Relaxed structures from a DFT study of the bcc Mo(110) / C2/m Al8Mo3(010) junction

They can include metastable forms and reference structures, such as a clean host or a free molecule. Learned potentials proposed many of the starting structures, and made any amorphous part.

One of the parted halves (130 Mo atoms), relaxed in r2SCAN with the first 52 atoms held:
130
Lattice="10.1796 0 0 -3.5366 17.8432 0 0 0 36" pbc="T T F"
Mo 6.392 0.343 6.5
Mo 8.997 1.029 6.5
Mo 1.422 1.716 6.5
Mo 4.026 2.402 6.5
Mo 6.631 3.088 6.5
Mo 9.236 3.775 6.5
Mo 1.661 4.461 6.5
Mo 4.265 5.147 6.5
Mo 6.87 5.833 6.5
Mo -0.705 6.52 6.5
Mo 1.9 7.206 6.5
Mo 4.504 7.892 6.5
Mo 7.109 8.578 6.5
Mo -0.466 9.265 6.5
Mo 2.139 9.951 6.5
Mo 4.743 10.637 6.5
Mo 7.348 11.324 6.5
Mo -0.227 12.01 6.5
Mo 2.378 12.696 6.5
Mo 4.982 13.382 6.5
Mo -2.593 14.069 6.5
Mo 0.012 14.755 6.5
Mo 2.617 15.441 6.5
Mo 5.221 16.128 6.5
Mo -2.354 16.814 6.5
Mo 0.251 17.5 6.5
Mo 0 0 8.732
Mo 2.605 0.686 8.732
Mo 5.209 1.373 8.732
Mo 7.814 2.059 8.732
Mo 0.239 2.745 8.732
Mo 2.844 3.431 8.732
Mo 5.448 4.118 8.732
Mo 8.053 4.804 8.732
Mo 0.478 5.49 8.732
Mo 3.083 6.176 8.732
Mo 5.687 6.863 8.732
Mo 8.292 7.549 8.732
Mo 0.717 8.235 8.732
Mo 3.321 8.922 8.732
Mo 5.926 9.608 8.732
Mo -1.649 10.294 8.732
Mo 0.956 10.98 8.732
Mo 3.56 11.667 8.732
Mo 6.165 12.353 8.732
Mo -1.41 13.039 8.732
Mo 1.195 13.726 8.732
Mo 3.799 14.412 8.732
Mo 6.404 15.098 8.732
Mo -1.171 15.784 8.732
Mo 1.434 16.471 8.732
Mo 4.038 17.157 8.732
Mo 6.393 0.343 10.963
Mo 8.998 1.029 10.963
Mo 1.422 1.715 10.963
Mo 4.027 2.402 10.963
Mo 6.632 3.088 10.963
Mo 9.237 3.774 10.963
Mo 1.661 4.46 10.963
Mo 4.266 5.147 10.963
Mo 6.871 5.833 10.963
Mo -0.704 6.52 10.963
Mo 1.901 7.205 10.963
Mo 4.505 7.892 10.963
Mo 7.11 8.578 10.963
Mo -0.465 9.264 10.963
Mo 2.139 9.95 10.963
Mo 4.744 10.637 10.963
Mo 7.349 11.323 10.963
Mo -0.226 12.01 10.963
Mo 2.378 12.696 10.963
Mo 4.983 13.382 10.963
Mo -2.592 14.068 10.963
Mo 0.013 14.755 10.963
Mo 2.618 15.441 10.963
Mo 5.222 16.127 10.963
Mo -2.353 16.813 10.963
Mo 0.252 17.5 10.963
Mo 0.002 -0.001 13.207
Mo 2.606 0.685 13.207
Mo 5.211 1.372 13.207
Mo 7.816 2.058 13.207
Mo 0.241 2.744 13.207
Mo 2.846 3.431 13.207
Mo 5.45 4.117 13.207
Mo 8.055 4.803 13.207
Mo 0.48 5.49 13.207
Mo 3.084 6.176 13.207
Mo 5.689 6.862 13.207
Mo 8.294 7.549 13.207
Mo 0.719 8.234 13.207
Mo 3.323 8.921 13.207
Mo 5.928 9.607 13.207
Mo -1.647 10.294 13.207
Mo 0.958 10.98 13.207
Mo 3.562 11.666 13.207
Mo 6.167 12.352 13.207
Mo -1.408 13.039 13.207
Mo 1.197 13.725 13.207
Mo 3.801 14.411 13.207
Mo 6.406 15.098 13.207
Mo -1.169 15.784 13.207
Mo 1.436 16.47 13.207
Mo 4.04 17.156 13.207
Mo 6.395 0.343 15.328
Mo 8.999 1.027 15.329
Mo 1.424 1.715 15.328
Mo 4.029 2.4 15.329
Mo 6.634 3.088 15.329
Mo 9.239 3.773 15.328
Mo 1.664 4.461 15.329
Mo 4.267 5.145 15.329
Mo 6.872 5.833 15.328
Mo -0.703 6.518 15.329
Mo 1.902 7.205 15.329
Mo 4.507 7.891 15.328
Mo 7.113 8.578 15.329
Mo -0.463 9.263 15.329
Mo 2.141 9.95 15.328
Mo 4.746 10.636 15.329
Mo 7.35 11.323 15.328
Mo -0.224 12.009 15.328
Mo 2.381 12.696 15.329
Mo 4.985 13.381 15.328
Mo -2.59 14.069 15.328
Mo 0.015 14.754 15.329
Mo 2.619 15.44 15.328
Mo 5.224 16.126 15.328
Mo -2.351 16.814 15.329
Mo 0.254 17.498 15.328

One of the parted halves (112 Al and 42 Mo atoms), relaxed in r2SCAN with the first 66 atoms held:
154
Lattice="10.1796 0 0 -3.5366 17.8432 0 0 0 36" pbc="T T F"
Al 4.495 0.209 24.989
Al 0.699 0.911 24.989
Al 7.026 1.737 24.989
Al 3.109 2.589 24.989
Al 9.392 3.354 24.989
Mo 5.345 4.178 24.989
Mo 1.713 5.021 24.989
Mo 8.259 5.864 24.989
Al 4.212 6.688 24.989
Al 0.316 7.453 24.989
Al 6.579 8.305 24.989
Al 2.726 9.131 24.989
Al -1.069 9.833 24.989
Al 5.258 10.658 24.989
Al 1.341 11.511 24.989
Al 7.624 12.276 24.989
Mo 3.577 13.099 24.989
Mo -0.056 13.943 24.989
Mo 6.491 14.786 24.989
Al 2.444 15.61 24.989
Al -1.452 16.375 24.989
Al 4.811 17.227 24.989
Mo 2.597 0.56 26.799
Mo 9.143 1.404 26.799
Al 5.096 2.227 26.799
Al 1.2 2.992 26.799
Al 7.463 3.845 26.799
Al 3.61 4.67 26.799
Al -0.185 5.372 26.799
Al 6.142 6.197 26.799
Al 2.225 7.05 26.799
Al 8.508 7.815 26.799
Mo 4.461 8.639 26.799
Mo 0.828 9.482 26.799
Mo 7.375 10.325 26.799
Al 3.328 11.149 26.799
Al -0.568 11.914 26.799
Al 5.695 12.766 26.799
Al 1.842 13.591 26.799
Al -1.954 14.294 26.799
Al 4.373 15.119 26.799
Al 0.457 15.971 26.799
Al 6.74 16.736 26.799
Mo 2.693 17.56 26.799
Al 4.495 0.209 28.61
Al 0.699 0.911 28.61
Al 7.026 1.737 28.61
Al 3.109 2.589 28.61
Al 9.392 3.354 28.61
Mo 5.345 4.178 28.61
Mo 1.713 5.021 28.61
Mo 8.259 5.864 28.61
Al 4.212 6.688 28.61
Al 0.316 7.453 28.61
Al 6.579 8.305 28.61
Al 2.726 9.131 28.61
Al -1.069 9.833 28.61
Al 5.258 10.658 28.61
Al 1.341 11.511 28.61
Al 7.624 12.276 28.61
Mo 3.577 13.099 28.61
Mo -0.056 13.943 28.61
Mo 6.491 14.786 28.61
Al 2.444 15.61 28.61
Al -1.452 16.375 28.61
Al 4.811 17.227 28.61
Al 3.185 2.734 17.52
Al 0.24 7.307 17.52
Al 1.418 11.658 17.519
Al -1.529 16.229 17.52
Al 4.546 0.39 17.645
Al 0.649 0.732 17.645
Al 2.776 9.31 17.645
Al -1.121 9.652 17.644
Al 9.4 3.432 17.712
Al 4.205 6.61 17.713
Al 7.631 12.354 17.713
Al 2.438 15.532 17.712
Mo 1.713 5.021 17.795
Mo -0.057 13.943 17.794
Mo 5.683 4.302 17.926
Mo 7.921 5.741 17.926
Mo 3.915 13.222 17.925
Mo 6.153 14.663 17.925
Al 7.002 1.886 18.08
Al 6.603 8.157 18.08
Al 5.233 10.806 18.081
Al 4.835 17.08 18.08
Al 1.247 2.963 19.399
Al 2.178 7.079 19.399
Al -0.521 11.885 19.398
Al 0.41 16.001 19.398
Mo 2.597 0.56 19.525
Mo 9.163 1.389 19.544
Al 3.607 4.656 19.495
Al -0.182 5.386 19.494
Mo 4.441 8.653 19.543
Mo 0.828 9.482 19.525
Mo 7.395 10.31 19.543
Al 1.838 13.577 19.494
Al -1.95 14.309 19.495
Mo 2.673 17.575 19.543
Al 4.971 2.242 19.592
Al -1.545 7.8 19.592
Al 3.202 11.163 19.592
Al -3.314 16.723 19.592
Al 7.513 3.853 19.793
Al 6.092 6.189 19.793
Al 5.745 12.775 19.792
Al 4.323 15.111 19.792
Al 4.462 0.188 21.35
Al 0.732 0.932 21.351
Al 7.007 1.714 21.375
Al 3.06 2.599 21.363
Al -0.656 3.358 21.37
Mo 5.325 4.185 21.392
Mo 1.713 5.021 21.368
Mo 8.28 5.857 21.392
Al 4.081 6.684 21.37
Al 0.365 7.443 21.363
Al 6.598 8.328 21.375
Al 2.693 9.11 21.351
Al -1.037 9.854 21.351
Al 5.238 10.636 21.374
Al 1.291 11.521 21.363
Al -2.425 12.28 21.37
Mo 3.556 13.106 21.391
Mo -0.056 13.943 21.368
Mo 6.511 14.779 21.392
Al 2.313 15.606 21.37
Al -1.403 16.365 21.363
Al 4.83 17.249 21.375
Mo 2.597 0.56 23.181
Mo 9.152 1.402 23.169
Al 5.079 2.223 23.176
Al 1.212 3.001 23.206
Al 7.477 3.837 23.152
Al 3.592 4.665 23.188
Al -0.167 5.377 23.188
Al 6.128 6.205 23.152
Al 2.213 7.041 23.206
Al 8.525 7.819 23.176
Mo 4.452 8.64 23.169
Mo 0.828 9.482 23.181
Mo 7.384 10.324 23.169
Al 3.311 11.145 23.175
Al -0.556 11.922 23.206
Al 5.709 12.759 23.152
Al 1.824 13.587 23.188
Al -1.935 14.299 23.188
Al 4.359 15.127 23.152
Al 0.445 15.963 23.206
Al 6.757 16.741 23.175
Mo 2.684 17.562 23.169

One of the parted halves (112 Al and 42 Mo atoms, net moment 2.8 μB), relaxed in r2SCAN with the first 66 atoms held:
154
Lattice="10.1796 0 0 -3.5366 17.8432 0 0 0 36" pbc="T T F"
Al 4.495 0.209 24.989
Al 0.699 0.911 24.989
Al 7.026 1.737 24.989
Al 3.109 2.589 24.989
Al 9.392 3.354 24.989
Mo 5.345 4.178 24.989
Mo 1.713 5.021 24.989
Mo 8.259 5.864 24.989
Al 4.212 6.688 24.989
Al 0.316 7.453 24.989
Al 6.579 8.305 24.989
Al 2.726 9.131 24.989
Al -1.069 9.833 24.989
Al 5.258 10.658 24.989
Al 1.341 11.511 24.989
Al 7.624 12.276 24.989
Mo 3.577 13.099 24.989
Mo -0.056 13.943 24.989
Mo 6.491 14.786 24.989
Al 2.444 15.61 24.989
Al -1.452 16.375 24.989
Al 4.811 17.227 24.989
Mo 2.597 0.56 26.799
Mo 9.143 1.404 26.799
Al 5.096 2.227 26.799
Al 1.2 2.992 26.799
Al 7.463 3.845 26.799
Al 3.61 4.67 26.799
Al -0.185 5.372 26.799
Al 6.142 6.197 26.799
Al 2.225 7.05 26.799
Al 8.508 7.815 26.799
Mo 4.461 8.639 26.799
Mo 0.828 9.482 26.799
Mo 7.375 10.325 26.799
Al 3.328 11.149 26.799
Al -0.568 11.914 26.799
Al 5.695 12.766 26.799
Al 1.842 13.591 26.799
Al -1.954 14.294 26.799
Al 4.373 15.119 26.799
Al 0.457 15.971 26.799
Al 6.74 16.736 26.799
Mo 2.693 17.56 26.799
Al 4.495 0.209 28.61
Al 0.699 0.911 28.61
Al 7.026 1.737 28.61
Al 3.109 2.589 28.61
Al 9.392 3.354 28.61
Mo 5.345 4.178 28.61
Mo 1.713 5.021 28.61
Mo 8.259 5.864 28.61
Al 4.212 6.688 28.61
Al 0.316 7.453 28.61
Al 6.579 8.305 28.61
Al 2.726 9.131 28.61
Al -1.069 9.833 28.61
Al 5.258 10.658 28.61
Al 1.341 11.511 28.61
Al 7.624 12.276 28.61
Mo 3.577 13.099 28.61
Mo -0.056 13.943 28.61
Mo 6.491 14.786 28.61
Al 2.444 15.61 28.61
Al -1.452 16.375 28.61
Al 4.811 17.227 28.61
Al 3.184 2.735 17.519
Al 0.24 7.307 17.519
Al 1.419 11.656 17.519
Al -1.531 16.228 17.518
Al 4.546 0.393 17.644
Al 0.65 0.736 17.643
Al 2.776 9.308 17.643
Al -1.12 9.651 17.644
Al 9.402 3.432 17.712
Al 4.205 6.61 17.712
Al 7.63 12.354 17.711
Al 2.439 15.532 17.713
Mo 1.712 5.021 17.795
Mo -0.055 13.942 17.794
Mo 5.683 4.301 17.925
Mo 7.921 5.741 17.925
Mo 3.914 13.223 17.925
Mo 6.153 14.663 17.925
Al 7.003 1.885 18.08
Al 6.602 8.158 18.08
Al 5.233 10.806 18.079
Al 4.835 17.08 18.08
Al 1.247 2.964 19.399
Al 2.178 7.079 19.398
Al -0.522 11.885 19.396
Al 0.41 16.001 19.395
Mo 2.597 0.56 19.526
Mo 9.164 1.389 19.543
Al 3.607 4.655 19.494
Al -0.182 5.388 19.494
Mo 4.441 8.653 19.543
Mo 0.829 9.482 19.526
Mo 7.395 10.31 19.543
Al 1.839 13.576 19.494
Al -1.95 14.309 19.493
Mo 2.673 17.575 19.543
Al 4.97 2.242 19.592
Al -1.545 7.801 19.592
Al 3.202 11.162 19.591
Al -3.312 16.723 19.59
Al 7.513 3.854 19.792
Al 6.091 6.189 19.792
Al 5.745 12.775 19.792
Al 4.323 15.11 19.792
Al 4.462 0.188 21.35
Al -1.037 9.854 21.35
Al 0.731 0.932 21.35
Al 7.007 1.714 21.374
Al 3.06 2.599 21.363
Al -0.657 3.358 21.37
Mo 5.325 4.184 21.392
Mo 1.712 5.021 21.368
Mo 8.28 5.858 21.392
Al 4.081 6.684 21.37
Al 0.365 7.443 21.363
Al 6.598 8.328 21.374
Al 2.694 9.11 21.35
Al 5.238 10.636 21.374
Al 1.292 11.52 21.362
Al -2.424 12.28 21.369
Mo 3.557 13.106 21.392
Mo -0.056 13.943 21.368
Mo 6.512 14.78 21.392
Al 2.313 15.606 21.369
Al -1.403 16.365 21.362
Al 4.83 17.249 21.373
Mo 2.597 0.56 23.182
Mo 9.153 1.403 23.17
Al 5.079 2.223 23.175
Al 1.212 3 23.206
Al 7.477 3.836 23.151
Al 3.592 4.665 23.187
Al -0.167 5.377 23.187
Al 6.127 6.206 23.151
Al 2.213 7.042 23.206
Al 8.526 7.82 23.175
Mo 4.452 8.639 23.17
Mo 0.828 9.482 23.182
Mo 7.384 10.324 23.17
Al 3.311 11.144 23.175
Al -0.556 11.922 23.205
Al 5.71 12.758 23.151
Al 1.824 13.587 23.186
Al -1.935 14.299 23.187
Al 4.359 15.127 23.15
Al 0.445 15.963 23.205
Al 6.757 16.741 23.175
Mo 2.684 17.561 23.169
